Relaxed structures: Cmc21 Al4CO4(010) on C2/c CaGa4O7(100)

1 cell of Al4CO4(010) on 1 of CaGa4O7(100), with [100] along [001]; the film is strained by +0.5% and −2.0% in the plane and +0.9% along its normal. The learned potential PET-MAD placed the film on the substrate, for up to three pairs of terminations. DFT then relaxed up to 6 Å on each side of the interface, with the rest of the substrate held and the rest of the film rigid, and the same atoms of each slab alone.

The interface (40 Al, 10 C, 6 Ca, 24 Ga and 82 O atoms), relaxed in r2SCAN+rVV10:
162
Lattice="5.6186 0 0 0 9.1174 0 0 0 53.76" pbc="T T F"
O 4.899 3.827 7.148
O 2.088 5.289 7.145
Ga 3.526 0.882 7.844
Ga 3.261 4.104 7.814
Ga 0.452 5.013 7.816
Ga 0.716 8.23 7.841
O 5.291 0.603 7.963
O 2.583 2.342 8.02
O 5.388 6.773 8.017
O 2.481 8.51 7.963
Ca 0.81 2.077 9.481
Ca 3.62 7.039 9.485
O 0.503 4.293 9.577
O 3.313 4.824 9.576
O 2.044 0.62 10.861
O 4.609 2.228 10.852
O 1.799 6.889 10.852
O 4.853 8.497 10.863
Ga 4.151 3.985 10.954
Ga 1.341 5.133 10.955
Ga 3.769 0.753 11.488
Ga 0.96 8.365 11.489
O 2.455 3.979 11.903
O 5.265 5.138 11.903
O 3.735 0.579 13.361
O 0.925 8.538 13.361
Ga 2.346 3.775 13.77
Ga 5.156 5.342 13.77
Ga 2.084 0.574 14.268
Ga 4.893 8.544 14.268
O 1.491 2.276 14.357
O 4.074 3.959 14.355
O 1.265 5.158 14.355
O 4.3 6.841 14.357
O 5.341 0.341 15.797
Ca 5.341 2.686 15.797
Ca 2.531 6.432 15.797
O 2.531 8.776 15.797
O 3.572 2.276 17.237
O 0.989 3.959 17.239
O 3.798 5.158 17.239
O 0.763 6.841 17.237
Ga 2.979 0.574 17.326
Ga 0.17 8.544 17.326
Ga 2.717 3.775 17.825
Ga 5.526 5.342 17.825
O 1.329 0.579 18.233
O 4.138 8.538 18.233
O 2.744 3.967 19.774
O 5.515 5.112 19.771
Ga 1.19 0.765 20.049
Ga 3.996 8.335 20.075
O 2.963 0.679 20.438
O 0.164 8.421 20.411
O 3.181 6.81 20.641
O 0.436 2.294 20.705
Ga 1.102 3.97 20.681
Ga 3.888 5.166 20.721
Ca 4.032 2.054 21.785
Ca 1.193 7.099 21.851
O 1.329 4.864 22.287
O 4.085 4.321 22.388
O 5.124 0.478 22.871
O 2.364 8.605 22.946
Ga 1.238 0.894 23.301
O 2.361 2.349 23.26
O 5.135 6.819 23.369
Ga 2.221 4.111 23.75
Ga 4.036 8.301 23.741
Ga 4.967 5.088 23.873
O 0.596 3.98 24.816
O 3.391 5.133 25.007
O 0.808 1.027 25.099
C 3.645 8.323 25.663
Al 2.151 0.286 26.098
Al 5.132 0.258 26.134
Al 0.738 2.806 26.237
Al 3.513 6.509 26.383
O 2.258 1.95 26.77
O 4.934 1.88 26.834
O 0.847 8.549 26.939
O 0.748 3.922 27.622
O 4.911 6.243 27.556
O 2.193 6.256 27.603
Al 3.572 2.175 27.901
Al 0.74 7.256 28.088
Al 2.037 4.726 28.546
Al 5.069 4.731 28.533
O 3.532 0.675 28.929
C 3.557 3.729 28.993
O 0.737 5.288 29.727
C 0.721 8.164 29.83
Al 2.233 0.144 30.119
Al 4.831 0.143 30.122
Al 3.535 2.807 30.669
O 2.098 1.744 30.968
O 4.966 1.744 30.969
Al 0.724 6.606 30.984
O 3.534 8.454 31.05
O 3.535 3.896 32.011
Al 0.722 2.045 32.077
O 2.099 6.302 32.093
O 4.968 6.303 32.094
Al 3.533 7.361 32.404
Al 2.242 4.704 32.934
Al 4.828 4.706 32.932
O 0.725 0.618 33.197
C 0.724 3.627 33.207
C 3.534 8.187 34.14
O 3.535 5.179 34.15
Al 2.017 0.147 34.415
Al 5.051 0.147 34.414
Al 0.723 2.802 34.943
O 2.157 1.744 35.255
O 4.907 1.744 35.254
Al 3.534 6.606 35.27
O 0.724 8.454 35.336
O 0.725 3.896 36.297
Al 3.531 2.045 36.363
O 2.159 6.303 36.38
O 4.909 6.302 36.379
Al 0.723 7.361 36.69
Al 2.018 4.706 37.218
Al 5.051 4.704 37.22
O 3.534 0.618 37.483
C 3.534 3.627 37.493
O 0.725 5.179 38.436
C 0.724 8.187 38.426
Al 2.242 0.147 38.7
Al 4.827 0.147 38.701
Al 3.533 2.802 39.229
O 2.098 1.744 39.54
O 4.966 1.744 39.541
Al 0.724 6.606 39.556
O 3.534 8.454 39.622
Al 0.722 2.045 40.649
O 3.535 3.896 40.583
O 2.099 6.302 40.665
O 4.968 6.303 40.666
Al 3.533 7.361 40.976
Al 2.232 4.7 41.487
Al 4.837 4.701 41.486
C 0.724 3.624 41.802
O 0.724 0.658 41.891
O 3.534 5.199 42.645
C 3.532 8.286 42.683
Al 2.02 0.219 43.111
Al 5.047 0.22 43.11
Al 0.724 2.896 43.6
Al 3.534 6.645 43.683
O 2.185 1.84 43.903
O 4.882 1.839 43.904
O 0.723 8.609 44.199
O 4.864 6.348 44.726
O 2.204 6.35 44.727
Al 3.533 2.552 44.829
O 0.724 3.965 44.975
Al 0.724 7.116 45.169
Al 2.036 4.877 45.831
Al 5.031 4.877 45.834
C 3.532 3.832 46.137
O 0.724 5.916 46.621

The strained slab of Cmc21 Al4CO4(010) alone (40 Al, 10 C and 40 O atoms), relaxed in r2SCAN+rVV10:
90
Lattice="5.6186 0 0 0 9.1174 0 0 0 35.84" pbc="T T F"
O 0.734 1.353 7.112
C 3.543 8.383 7.588
Al 2.045 0.314 7.898
Al 5.041 0.314 7.897
Al 0.733 2.537 8.553
O 0.733 8.536 8.771
Al 3.543 7.109 8.907
O 2.212 1.782 9.006
O 4.872 1.783 9.004
O 0.734 4.029 9.529
O 2.19 6.382 9.816
O 4.896 6.382 9.817
Al 3.543 2.08 10.049
Al 0.734 7.442 10.126
Al 2.028 4.766 10.613
Al 5.059 4.766 10.613
C 3.543 3.721 11.048
O 3.544 0.642 11.097
O 0.734 5.209 11.839
C 0.735 8.173 11.93
Al 2.245 0.135 12.248
Al 4.843 0.135 12.247
Al 3.543 2.808 12.758
O 2.108 1.733 13.071
O 4.977 1.732 13.072
Al 0.735 6.595 13.087
O 3.544 8.443 13.153
O 3.546 3.885 14.113
Al 0.733 2.033 14.179
O 2.11 6.29 14.195
O 4.979 6.292 14.197
Al 3.544 7.349 14.507
Al 2.253 4.693 15.036
Al 4.838 4.694 15.035
O 0.736 0.607 15.3
C 0.735 3.615 15.31
C 3.545 8.175 16.243
O 3.546 5.168 16.253
Al 2.028 0.136 16.517
Al 5.062 0.136 16.517
Al 0.734 2.79 17.046
O 2.168 1.732 17.358
O 4.918 1.733 17.357
Al 3.544 6.595 17.373
O 0.735 8.443 17.439
O 0.736 3.885 18.399
Al 3.542 2.033 18.465
O 2.17 6.292 18.483
O 4.92 6.29 18.481
Al 0.734 7.349 18.793
Al 2.029 4.694 19.321
Al 5.062 4.693 19.322
O 3.545 0.607 19.586
C 3.545 3.615 19.596
O 0.736 5.168 20.539
C 0.735 8.175 20.529
Al 2.252 0.136 20.802
Al 4.837 0.136 20.803
Al 3.543 2.79 21.332
O 2.108 1.733 21.643
O 4.977 1.732 21.644
Al 0.735 6.595 21.659
O 3.544 8.443 21.725
O 3.546 3.885 22.685
Al 0.733 2.033 22.751
O 2.11 6.29 22.767
O 4.979 6.292 22.769
Al 3.544 7.349 23.079
Al 2.243 4.689 23.59
Al 4.848 4.69 23.589
C 0.735 3.612 23.904
O 0.735 0.646 23.994
O 3.545 5.188 24.747
C 3.543 8.274 24.785
Al 2.031 0.208 25.214
Al 5.058 0.208 25.213
Al 0.735 2.885 25.703
Al 3.545 6.634 25.786
O 2.196 1.829 26.006
O 4.893 1.828 26.007
O 0.734 8.597 26.301
O 2.215 6.339 26.83
O 4.875 6.337 26.829
Al 3.544 2.54 26.932
O 0.735 3.953 27.078
Al 0.735 7.105 27.272
Al 2.047 4.866 27.934
Al 5.042 4.865 27.936
C 3.543 3.821 28.239
O 0.735 5.905 28.724

The interface (40 Al, 10 C, 6 Ca, 24 Ga and 82 O atoms), relaxed in r2SCAN+rVV10:
162
Lattice="5.6186 0 0 0 9.1174 0 0 0 53.76" pbc="T T F"
O 3.835 8.903 6.923
Ca 4.753 6.83 7.481
O 3.678 4.707 7.654
O 0.182 2.348 7.806
Ga 4.892 0.861 8.01
O 0.648 5.308 7.974
Ga 2.456 8.761 8.22
Ga 5.137 3.899 8.393
Ga 2.317 5.393 8.615
O 0.604 8.671 8.681
O 2.942 7.108 8.767
O 3.365 1.004 9.133
O 4.898 3.959 10.309
O 2.071 4.842 10.367
Ga 0.663 8.317 10.661
Ga 3.474 0.793 10.956
O 5.458 6.786 11.209
Ga 3.323 3.913 11.323
Ga 0.449 5.078 11.253
O 5.229 0.526 11.37
O 2.338 8.521 11.374
O 2.788 2.259 11.743
Ca 0.849 1.873 12.822
O 0.849 4.217 12.822
O 3.658 4.9 12.822
Ca 3.658 7.244 12.822
O 2.116 0.599 14.265
O 4.699 2.282 14.263
O 1.89 6.835 14.263
O 4.925 8.518 14.265
Ga 4.106 3.985 14.351
Ga 1.296 5.132 14.351
Ga 3.844 0.783 14.85
Ga 1.034 8.334 14.85
O 2.455 3.979 15.258
O 5.265 5.138 15.258
O 3.735 0.579 16.716
O 0.925 8.538 16.716
Ga 2.346 3.775 17.125
Ga 5.156 5.342 17.125
Ga 2.084 0.574 17.623
Ga 4.893 8.544 17.623
O 1.491 2.276 17.712
O 4.074 3.959 17.71
O 1.265 5.158 17.71
O 4.3 6.841 17.712
O 5.341 0.341 19.152
Ca 5.341 2.686 19.152
Ca 2.531 6.432 19.152
O 2.531 8.776 19.152
Ga 2.959 0.719 20.543
O 3.557 2.438 20.532
O 1.086 4.186 20.479
O 0.743 6.982 20.609
Ga 0.096 8.668 20.814
O 3.783 5.333 21.148
O 1.283 0.94 21.272
Ga 2.633 3.747 21.346
Ga 0.077 5.449 21.31
O 3.974 8.736 21.585
O 0.136 2.771 23.013
Ga 1.042 1.229 23.099
Ga 3.691 5.589 23.115
O 2.551 4.149 23.203
O 5.551 5.516 23.205
O 0.228 8.701 23.24
Ga 3.994 8.736 23.505
O 3.149 7.109 23.897
O 2.68 0.891 24.043
Ga 0.9 3.852 24.282
Ca 1.018 7.15 24.612
O 4.594 8.876 25.448
O 1.121 5.216 25.649
Al 2.456 1.357 25.782
C 0.947 2.442 25.828
Al 5.223 1.258 26.312
O 2.248 8.818 26.748
O 3.744 2.119 26.785
Al 1.108 4.006 26.922
Al 3.914 8.188 26.931
O 5.143 0.074 27.752
O 3.959 6.689 27.788
O 5.338 4.33 28.001
O 2.484 4.285 28.063
Al 3.922 3.214 28.228
Al 1.142 8.643 28.175
Al 2.694 5.886 28.832
Al 5.272 5.928 28.815
O 1.415 0.939 29.196
C 1.197 6.989 29.156
C 4.129 2.498 30.035
O 4.005 5.51 30.062
Al 0.029 1.411 30.314
Al 2.635 1.426 30.404
Al 1.292 7.869 30.888
Al 4.113 4.069 31.208
O 2.736 8.932 31.193
O 5.486 8.931 31.192
O 1.303 2.221 31.274
O 1.304 6.779 32.234
O 2.738 4.372 32.318
O 5.488 4.374 32.316
Al 4.111 8.631 32.3
Al 1.302 3.315 32.628
Al 0.012 5.971 33.157
Al 2.597 5.97 33.156
O 4.113 0.94 33.421
C 4.113 7.049 33.431
C 1.303 2.489 34.364
O 1.304 5.496 34.374
Al 2.821 1.411 34.638
Al 5.406 1.411 34.639
Al 4.112 7.874 35.167
Al 1.303 4.069 35.494
O 2.677 8.931 35.478
O 5.545 8.932 35.479
O 4.112 2.221 35.56
O 4.114 6.779 36.52
O 2.678 4.374 36.602
O 5.547 4.372 36.604
Al 1.301 8.631 36.586
Al 4.112 3.315 36.914
Al 2.821 5.971 37.444
Al 5.407 5.97 37.442
O 1.304 0.94 37.707
C 1.303 7.049 37.717
C 4.113 2.489 38.65
O 4.114 5.496 38.66
Al 0.011 1.411 38.924
Al 2.596 1.411 38.925
Al 1.302 7.874 39.453
O 1.303 2.221 39.846
Al 4.113 4.069 39.78
O 2.736 8.932 39.765
O 5.486 8.931 39.764
O 1.304 6.779 40.807
O 2.738 4.372 40.89
O 5.488 4.374 40.889
Al 4.111 8.631 40.873
Al 1.302 3.315 41.2
Al 0.001 5.975 41.711
Al 2.607 5.974 41.71
C 4.112 7.052 42.026
O 4.112 0.901 42.115
C 1.302 2.39 42.907
O 1.304 5.476 42.868
Al 2.817 1.339 43.334
Al 5.408 1.339 43.335
Al 4.112 7.779 43.824
Al 1.304 4.03 43.907
O 2.652 8.836 44.128
O 5.573 8.835 44.127
O 4.111 2.067 44.423
O 2.633 4.327 44.95
O 5.592 4.325 44.951
Al 1.303 8.124 45.053
O 4.112 6.711 45.199
Al 4.112 3.559 45.393
Al 2.801 5.799 46.057
Al 5.424 5.799 46.055
C 1.302 6.843 46.361
O 4.112 4.76 46.846

The interface (40 Al, 10 C, 6 Ca, 24 Ga and 82 O atoms), relaxed in r2SCAN+rVV10:
162
Lattice="5.6186 0 0 0 9.1174 0 0 0 53.76" pbc="T T F"
O 0.359 2.425 6.985
O 3.305 3.755 7.214
O 3.194 6.719 7.219
O 0.503 5.357 7.287
Ga 5.423 0.906 7.521
Ga 5.05 3.954 7.496
Ga 2.259 5.162 7.53
Ga 2.644 8.156 7.975
O 0.818 8.608 8.042
O 3.706 0.561 8.06
O 4.979 3.868 9.511
O 2.172 5.159 9.521
Ga 3.534 0.886 9.92
Ga 0.611 8.246 9.895
O 2.492 8.408 10.092
Ga 3.33 4.003 10.342
Ga 0.511 5.066 10.315
O 5.244 0.56 10.492
O 2.678 2.291 10.582
O 5.484 6.773 10.559
Ca 0.849 1.873 11.921
O 0.849 4.217 11.921
O 3.658 4.9 11.921
Ca 3.658 7.244 11.921
O 2.116 0.599 13.364
O 4.699 2.282 13.361
O 1.89 6.835 13.361
O 4.925 8.518 13.364
Ga 4.106 3.985 13.45
Ga 1.296 5.132 13.45
Ga 3.844 0.783 13.949
Ga 1.034 8.334 13.949
O 2.455 3.979 14.357
O 5.265 5.138 14.357
O 3.735 0.579 15.815
O 0.925 8.538 15.815
Ga 2.346 3.775 16.224
Ga 5.156 5.342 16.224
Ga 2.084 0.574 16.722
Ga 4.893 8.544 16.722
O 1.491 2.276 16.811
O 4.074 3.959 16.809
O 1.265 5.158 16.809
O 4.3 6.841 16.811
O 5.341 0.341 18.251
Ca 5.341 2.686 18.251
Ca 2.531 6.432 18.251
O 2.531 8.776 18.251
O 3.878 5.132 19.723
Ga 0.166 8.468 19.721
Ga 2.98 0.577 19.77
O 1.027 3.951 19.815
O 0.823 6.792 19.801
O 3.66 2.258 19.908
Ga 2.765 3.818 20.376
O 1.232 0.691 20.454
Ga 5.555 5.314 20.471
O 4.068 8.337 20.482
Ga 1.225 0.785 22.302
O 2.775 4.013 22.257
Ga 4.054 8.215 22.343
O 5.458 5.167 22.37
O 2.966 0.52 22.617
O 0.178 8.494 22.73
O 0.667 2.316 23.042
Ca 4.097 2.298 23.133
Ga 1.065 4.059 23.264
O 3.402 6.908 23.363
Ga 3.658 5.135 23.597
Ca 1.25 7.085 24.045
O 1.945 4.984 24.545
O 4.612 4.028 24.742
O 4.375 1.161 24.955
C 1.559 8.713 25.855
Al 0.041 0.68 26.056
Al 3.097 0.656 26.051
Al 4.419 3.303 26.36
O 0.219 2.308 26.846
O 2.959 2.325 26.805
O 4.378 9.003 27.069
Al 1.602 7.542 27.262
O 4.406 4.489 27.707
Al 1.603 2.545 27.931
O 0.233 6.817 28.062
O 2.961 6.824 28.079
Al 4.41 7.869 28.361
Al 0.074 5.16 28.772
Al 3.125 5.163 28.774
O 1.613 1.103 29.086
C 1.601 4.105 29.087
O 4.412 5.625 30.008
C 4.421 8.664 30.089
Al 0.321 0.623 30.317
Al 2.902 0.622 30.318
Al 1.608 3.272 30.828
O 0.174 2.206 31.148
O 3.043 2.205 31.149
Al 4.42 7.068 31.165
O 1.61 8.916 31.23
O 1.612 4.358 32.191
Al 4.418 2.506 32.257
O 0.176 6.763 32.273
O 3.045 6.765 32.274
Al 1.61 7.822 32.584
Al 0.319 5.166 33.114
Al 2.904 5.168 33.113
O 4.42 1.08 33.377
C 4.42 4.088 33.388
O 1.611 5.641 34.331
C 1.61 8.649 34.321
Al 0.094 0.609 34.595
Al 3.128 0.609 34.594
Al 4.419 3.263 35.123
O 0.234 2.205 35.435
O 2.984 2.206 35.434
Al 1.61 7.068 35.451
O 4.42 8.916 35.516
Al 1.608 2.506 36.543
O 4.421 4.358 36.477
O 0.236 6.765 36.56
O 2.986 6.763 36.559
Al 4.419 7.822 36.87
Al 0.095 5.168 37.399
Al 3.128 5.166 37.4
O 1.611 1.08 37.663
C 1.61 4.088 37.673
O 4.421 5.641 38.617
C 4.42 8.649 38.607
Al 0.318 0.609 38.88
Al 2.903 0.609 38.881
Al 1.609 3.263 39.409
O 0.174 2.206 39.721
O 3.043 2.205 39.721
Al 4.42 7.068 39.737
O 1.61 8.916 39.802
Al 4.418 2.506 40.829
O 1.612 4.358 40.763
O 0.176 6.763 40.845
O 3.045 6.765 40.846
Al 1.61 7.822 41.157
Al 0.309 5.162 41.667
Al 2.914 5.163 41.667
C 4.419 4.085 41.982
O 4.419 1.119 42.071
O 1.611 5.661 42.825
C 1.609 8.747 42.863
Al 0.097 0.681 43.292
Al 3.124 0.681 43.29
Al 4.419 3.358 43.781
Al 1.611 7.107 43.863
O 0.262 2.302 44.084
O 2.959 2.3 44.084
O 4.418 9.07 44.379
O 0.28 6.812 44.907
O 2.941 6.81 44.906
Al 1.61 3.013 45.01
O 4.419 4.426 45.155
Al 4.419 7.577 45.35
Al 0.113 5.339 46.011
Al 3.108 5.338 46.014
C 1.609 4.294 46.317
O 4.419 6.378 46.802
